Relaxed structures: P63/mmc Ti3SiC2(0001) on P63/mmc V2AlC(0001)

12 cells of Ti3SiC2(0001) on 13 of V2AlC(0001), with [1-100] along [7-5-20]; the film is strained by −2.2% and −2.2% in the plane and +1.5% along its normal. The learned potential PET-MAD placed the film on the substrate, for up to three pairs of terminations. DFT then relaxed up to 6 Å on each side of the interface, with the rest of the substrate held and the rest of the film rigid, and the same atoms of each slab alone.

The interface (Al26C74Si24Ti72V52), relaxed in r2SCAN+rVV10:
248
Lattice="-2.8797 9.9757 0 -7.1993 -7.4818 0 0 0 43.2" pbc="T T F"
V -7.2 -5.821 6.979
V -5.761 -3.327 6.979
V -7.2 -0.833 6.979
V -4.321 -0.833 6.979
V -1.441 -0.833 6.979
V -8.64 1.661 6.979
V -5.761 1.661 6.979
V -2.881 1.661 6.979
V -7.2 4.155 6.979
V -4.321 4.155 6.979
V -1.441 4.155 6.979
V -5.761 6.649 6.979
V -2.881 6.649 6.979
C -5.759 -4.989 8.043
C -7.199 -2.495 8.043
C -4.319 -2.495 8.043
C -8.639 -0.001 8.043
C -5.759 -0.001 8.043
C -2.879 -0.001 8.043
C 0 -0.001 8.043
C -7.199 2.493 8.043
C -4.319 2.493 8.043
C -1.44 2.493 8.043
C -5.759 4.987 8.043
C -2.879 4.987 8.043
C -4.319 7.481 8.043
V -7.197 -4.157 9.178
V -4.317 -4.157 9.178
V -8.637 -1.663 9.178
V -5.757 -1.663 9.178
V -2.877 -1.663 9.178
V -7.197 0.831 9.178
V -4.317 0.831 9.178
V -1.438 0.831 9.178
V -8.637 3.325 9.178
V -5.757 3.325 9.178
V -2.877 3.325 9.178
V -4.317 5.819 9.178
V -2.877 8.312 9.178
Al -7.199 -5.819 11.329
Al -5.759 -3.325 11.329
Al -7.199 -0.831 11.329
Al -4.32 -0.831 11.329
Al -1.44 -0.831 11.329
Al -8.639 1.663 11.329
Al -5.76 1.663 11.329
Al -2.88 1.663 11.329
Al -7.199 4.156 11.329
Al -4.32 4.156 11.329
Al -1.44 4.157 11.329
Al -5.76 6.65 11.329
Al -2.88 6.651 11.329
V -7.181 -4.146 13.481
V -4.298 -4.136 13.485
V -8.639 -1.678 13.482
V -2.881 -1.662 13.466
V -5.769 -1.65 13.48
V -7.222 0.84 13.487
V -4.333 0.834 13.477
V -1.434 0.84 13.464
V -8.629 3.341 13.479
V -5.757 3.326 13.489
V -2.87 3.303 13.484
V -4.309 5.802 13.479
V -2.875 8.307 13.468
C -7.195 -7.463 14.577
C -5.722 -4.949 14.606
C -7.192 -2.486 14.615
C -4.305 -2.461 14.608
C -8.661 -0.002 14.611
C -5.796 0.02 14.608
C -2.884 0 14.576
C -7.223 2.516 14.63
C -4.316 2.468 14.63
C -1.414 2.482 14.608
C -2.864 4.949 14.609
C -5.726 5.007 14.632
C -4.302 7.48 14.579
V -7.131 -5.79 15.71
V -5.728 -3.267 15.741
V -7.24 -0.826 15.741
V -4.354 -0.776 15.708
V -1.432 -0.822 15.669
V -2.833 1.619 15.737
V -8.701 1.662 15.741
V -5.807 1.679 15.733
V -4.287 4.112 15.737
V -1.401 4.126 15.741
V -7.164 4.21 15.729
V -2.888 6.593 15.715
V -5.721 6.718 15.738
Al -3.015 -1.195 17.846
Al -0.97 0.727 17.839
Al -3.201 7.982 17.85
Al -6.998 -4.15 17.932
Al -4.279 -3.89 17.921
Al -8.711 -1.8 17.934
Al -5.83 -1.482 17.932
Al -7.432 0.74 17.925
Al -4.387 1.079 17.886
Al -2.629 3.175 17.925
Al -8.395 3.287 17.887
Al -5.751 3.342 17.924
Al -4.446 5.636 17.894
Ti -6.27 -5.758 20.313
Ti -5.494 -2.924 20.306
Ti -2.563 -2.124 20.306
Ti -7.592 -0.792 20.308
Ti -4.747 -0.049 20.312
Ti -1.968 0.88 20.307
Ti -9.738 1.35 20.299
Ti -6.892 2.133 20.31
Ti -4.078 2.955 20.31
Ti -1.195 3.81 20.308
Ti -6.186 4.988 20.315
Ti -3.26 5.904 20.315
C -5.008 -4.562 21.408
C -7.158 -2.462 21.414
C -4.258 -1.678 21.399
C -1.397 -0.796 21.363
C -6.414 0.45 21.407
C -3.593 1.277 21.414
C -0.73 2.119 21.399
C -8.585 2.557 21.415
C -5.72 3.359 21.449
C -2.854 4.21 21.408
C -4.978 6.244 21.418
C -2.086 7.141 21.4
Ti -6.69 -4.123 22.717
Ti -3.797 -3.305 22.714
Ti -5.951 -1.225 22.717
Ti -3.076 -0.396 22.712
Ti -0.211 0.455 22.71
Ti -8.105 0.873 22.713
Ti -5.237 1.688 22.715
Ti -2.372 2.534 22.714
Ti -7.404 3.778 22.715
Ti -4.512 4.611 22.716
Ti -1.632 5.449 22.717
Ti -3.785 7.526 22.711
C -6.203 -5.785 23.997
C -5.477 -2.88 23.994
C -2.595 -2.047 23.991
C -7.634 -0.795 23.994
C -4.756 0.029 23.996
C -1.883 0.865 23.99
C -6.917 2.114 24.003
C -4.04 2.943 24.003
C -1.163 3.777 23.994
C -6.196 5.021 24.004
C -3.315 5.857 23.997
C -2.596 8.767 23.991
Ti -4.998 -4.538 25.12
Ti -7.158 -2.459 25.12
Ti -4.279 -1.628 25.12
Ti -1.399 -0.797 25.12
Ti -6.438 0.45 25.12
Ti -3.559 1.281 25.12
Ti -0.679 2.113 25.12
Ti -8.598 2.528 25.12
Ti -5.718 3.36 25.12
Ti -2.839 4.191 25.12
Ti -4.998 6.269 25.12
Ti -2.119 7.101 25.12
Si -6.678 -4.124 27.17
Si -3.798 -3.293 27.17
Si -5.958 -1.214 27.17
Si -3.079 -0.383 27.17
Si -0.199 0.448 27.17
Si -8.118 0.864 27.17
Si -5.238 1.695 27.17
Si -2.359 2.527 27.17
Si -7.398 3.773 27.17
Si -4.518 4.605 27.17
Si -1.639 5.436 27.17
Si -3.798 7.514 27.17
Ti -4.998 -4.539 29.221
Ti -7.158 -2.461 29.221
Ti -4.278 -1.629 29.221
Ti -1.398 -0.798 29.221
Ti -6.438 0.449 29.221
Ti -3.558 1.28 29.221
Ti -0.678 2.112 29.221
Ti -8.598 2.527 29.221
Ti -5.718 3.358 29.221
Ti -2.838 4.19 29.221
Ti -4.998 6.268 29.221
Ti -2.118 7.099 29.221
C -6.197 -5.785 30.353
C -5.478 -2.876 30.353
C -2.598 -2.044 30.353
C -7.637 -0.797 30.353
C -4.758 0.034 30.353
C -1.878 0.865 30.353
C -6.918 2.112 30.353
C -4.038 2.944 30.353
C -1.158 3.775 30.353
C -6.197 5.022 30.353
C -3.318 5.853 30.353
C -2.598 8.763 30.353
Ti -6.679 -4.122 31.653
Ti -3.799 -3.29 31.653
Ti -5.959 -1.212 31.653
Ti -3.079 -0.381 31.653
Ti -0.199 0.451 31.653
Ti -8.118 0.866 31.653
Ti -5.239 1.698 31.653
Ti -2.359 2.529 31.653
Ti -7.399 3.776 31.653
Ti -4.519 4.607 31.653
Ti -1.639 5.439 31.653
Ti -3.799 7.517 31.653
C -4.997 -4.537 32.944
C -7.157 -2.459 32.944
C -4.277 -1.628 32.944
C -1.397 -0.796 32.944
C -6.437 0.451 32.944
C -3.557 1.282 32.944
C -0.677 2.113 32.944
C -8.597 2.529 32.944
C -5.717 3.36 32.944
C -2.837 4.191 32.944
C -4.997 6.27 32.944
C -2.117 7.101 32.944
Ti -6.198 -5.784 34.087
Ti -5.478 -2.875 34.087
Ti -2.598 -2.043 34.087
Ti -7.638 -0.796 34.087
Ti -4.758 0.035 34.087
Ti -1.878 0.866 34.087
Ti -6.918 2.113 34.087
Ti -4.038 2.944 34.087
Ti -1.158 3.776 34.087
Ti -6.198 5.023 34.087
Ti -3.318 5.854 34.087
Ti -2.598 8.764 34.087
Si -6.686 -4.123 36.209
Si -3.806 -3.292 36.209
Si -5.966 -1.213 36.209
Si -3.087 -0.382 36.209
Si -0.207 0.449 36.209
Si -8.126 0.865 36.209
Si -5.246 1.696 36.209
Si -2.366 2.528 36.209
Si -7.406 3.774 36.209
Si -4.526 4.606 36.209
Si -1.647 5.437 36.209
Si -3.806 7.515 36.209
